Relaxed structures: I4/mcm Co2B(101) on Fm-3m Cu(100)

3 cells of Co2B(101) on 8 of Cu(100), with [010] along [011]; the film is strained by +3.7% and +2.7% in the plane and −3.5% along its normal. The learned potential PET-MAD placed the film on the substrate, for up to three pairs of terminations. DFT then relaxed up to 6 Å on each side of the interface, with the rest of the substrate held and the rest of the film rigid, and the same atoms of each slab alone.

The interface (21 B, 42 Co and 56 Cu atoms), relaxed in r2SCAN+rVV10:
119
Lattice="-5.0479 0 0 -2.5239 -10.0957 0 0 0 35.84" pbc="T T F"
Cu -5.048 -7.573 6.928
Cu -2.524 -7.573 6.928
Cu -5.048 -5.049 6.928
Cu -2.524 -5.049 6.928
Cu -5.048 -2.525 6.928
Cu -2.524 -2.525 6.928
Cu -2.524 -0.001 6.928
Cu 0 -0.001 6.928
Cu -6.311 -8.835 8.646
Cu -3.787 -8.835 8.646
Cu -6.311 -6.311 8.646
Cu -3.787 -6.311 8.646
Cu -3.787 -3.787 8.646
Cu -1.263 -3.787 8.646
Cu -3.787 -1.263 8.646
Cu -1.263 -1.263 8.646
Cu -5.047 -7.571 10.424
Cu -2.523 -7.571 10.424
Cu -5.047 -5.047 10.424
Cu -2.523 -5.047 10.424
Cu -5.047 -2.523 10.424
Cu -2.523 -2.523 10.424
Cu -2.523 0.001 10.424
Cu 0.001 0.001 10.424
Cu -6.31 -8.834 12.178
Cu -3.786 -8.834 12.178
Cu -6.31 -6.31 12.178
Cu -3.786 -6.31 12.178
Cu -3.786 -3.786 12.178
Cu -1.262 -3.786 12.178
Cu -3.786 -1.262 12.178
Cu -1.262 -1.262 12.178
Cu -7.55 -10.069 13.914
Cu -5.035 -10.067 13.907
Cu -5.027 -2.562 13.93
Cu -2.511 -2.561 13.922
Cu -5.07 -7.529 13.972
Cu -2.537 -7.534 13.977
Cu -5.078 -5.074 14.004
Cu -2.545 -5.079 13.984
Cu -1.215 -1.274 15.585
Cu -3.729 -1.245 15.607
Cu -6.291 -8.798 15.724
Cu -3.791 -8.809 15.651
Cu -3.767 -3.824 15.72
Cu -1.286 -3.794 15.756
Cu -6.429 -6.308 15.883
Cu -3.888 -6.323 15.904
Cu -5.017 -0.107 17.343
Cu -4.895 -10.069 17.366
Cu -4.929 -2.497 17.361
Cu -2.475 -2.335 17.422
Cu -2.673 -7.757 17.519
Cu -5.157 -5.008 17.554
Cu -2.646 -4.757 17.786
Cu -5.293 -7.674 17.86
Co -6.24 -9.777 19.23
Co -3.708 -6.418 19.205
Co -1.158 -3.203 19.208
B -2.076 -1.197 19.332
Co -3.729 -9.196 19.497
B -2.025 -7.873 19.47
B -4.546 -4.515 19.464
Co -6.271 -5.886 19.592
Co -3.739 -2.489 19.594
Co -5.362 -7.881 20.648
Co -2.854 -4.51 20.636
Co -0.366 -1.134 20.578
B -7.112 -9.207 20.919
B -4.561 -5.858 20.925
B -2.034 -2.478 20.864
Co -2.862 -7.262 21.233
Co -2.849 -0.541 21.19
Co -5.367 -3.896 21.25
Co -3.696 -9.326 22.206
Co -6.212 -5.958 22.213
Co -3.681 -2.576 22.213
B -4.545 -7.342 22.492
B -2.018 -3.972 22.492
B -4.545 -0.598 22.458
Co -1.155 -1.962 22.734
Co -6.218 -8.707 22.752
Co -3.68 -5.33 22.759
Co -2.865 -7.389 23.796
Co -5.388 -4.024 23.796
Co -2.865 -0.659 23.796
B -4.538 -8.758 24.049
B -2.014 -5.393 24.049
B -4.538 -2.027 24.049
Co -5.388 -6.761 24.301
Co -2.865 -3.396 24.301
Co -0.341 -0.03 24.301
Co -6.212 -8.827 25.345
Co -3.688 -5.462 25.345
Co -1.164 -2.097 25.345
B -2.014 -6.83 25.598
B -4.538 -3.465 25.598
B -2.014 -0.1 25.598
Co -3.688 -8.198 25.851
Co -6.212 -4.833 25.851
Co -3.688 -1.468 25.851
Co -5.388 -6.9 26.895
Co -2.865 -3.534 26.895
Co -0.341 -0.169 26.895
B -7.062 -8.268 27.147
B -4.538 -4.903 27.147
B -2.014 -1.537 27.147
Co -5.388 -9.636 27.4
Co -2.865 -6.271 27.4
Co -5.388 -2.906 27.4
Co -3.688 -8.337 28.444
Co -6.212 -4.972 28.444
Co -3.688 -1.607 28.444
B -7.062 -9.706 28.697
B -4.538 -6.34 28.697
B -2.014 -2.975 28.697
Co -6.212 -7.708 28.95
Co -3.688 -4.343 28.95
Co -1.164 -0.978 28.95

The strained slab of I4/mcm Co2B(101) alone (21 B and 42 Co atoms), relaxed in r2SCAN+rVV10:
63
Lattice="-5.0479 0 0 -2.5239 -10.0957 0 0 0 23.04" pbc="T T F"
Co -6.162 -9.825 6.643
Co -3.638 -6.46 6.643
Co -1.114 -3.095 6.643
B -2.053 -7.94 6.924
B -4.577 -4.575 6.924
B -2.053 -1.21 6.924
Co -3.706 -9.235 7.078
Co -6.23 -5.869 7.078
Co -3.706 -2.504 7.078
Co -5.394 -7.885 8.075
Co -2.87 -4.519 8.075
Co -0.346 -1.154 8.075
B -7.076 -9.254 8.37
B -4.553 -5.889 8.37
B -2.029 -2.523 8.37
Co -2.855 -7.267 8.699
Co -5.379 -3.902 8.699
Co -2.855 -0.536 8.699
Co -3.697 -9.325 9.692
Co -6.221 -5.96 9.692
Co -3.697 -2.595 9.692
B -4.552 -7.338 9.938
B -2.028 -3.973 9.938
B -4.552 -0.608 9.938
Co -6.214 -8.705 10.215
Co -3.69 -5.34 10.215
Co -1.166 -1.975 10.215
Co -2.87 -7.406 11.267
Co -5.394 -4.041 11.267
Co -2.87 -0.675 11.267
B -4.544 -8.774 11.52
B -2.02 -5.409 11.52
B -4.544 -2.044 11.52
Co -5.394 -6.777 11.773
Co -2.87 -3.412 11.773
Co -0.346 -0.047 11.773
Co -6.217 -8.844 12.817
Co -3.693 -5.478 12.817
Co -1.169 -2.113 12.817
B -2.02 -6.846 13.069
B -4.544 -3.481 13.069
B -2.02 -0.116 13.069
Co -3.693 -8.215 13.322
Co -6.217 -4.849 13.322
Co -3.693 -1.484 13.322
Co -5.394 -6.916 14.366
Co -2.87 -3.551 14.366
Co -0.346 -0.185 14.366
B -7.068 -8.284 14.619
B -4.544 -4.919 14.619
B -2.02 -1.554 14.619
Co -5.394 -9.652 14.871
Co -2.87 -6.287 14.871
Co -5.394 -2.922 14.871
Co -3.694 -8.354 15.915
Co -6.217 -4.988 15.915
Co -3.693 -1.623 15.915
B -7.068 -9.722 16.168
B -4.544 -6.357 16.168
B -2.02 -2.991 16.168
Co -6.217 -7.725 16.421
Co -3.694 -4.36 16.421
Co -1.169 -0.994 16.421
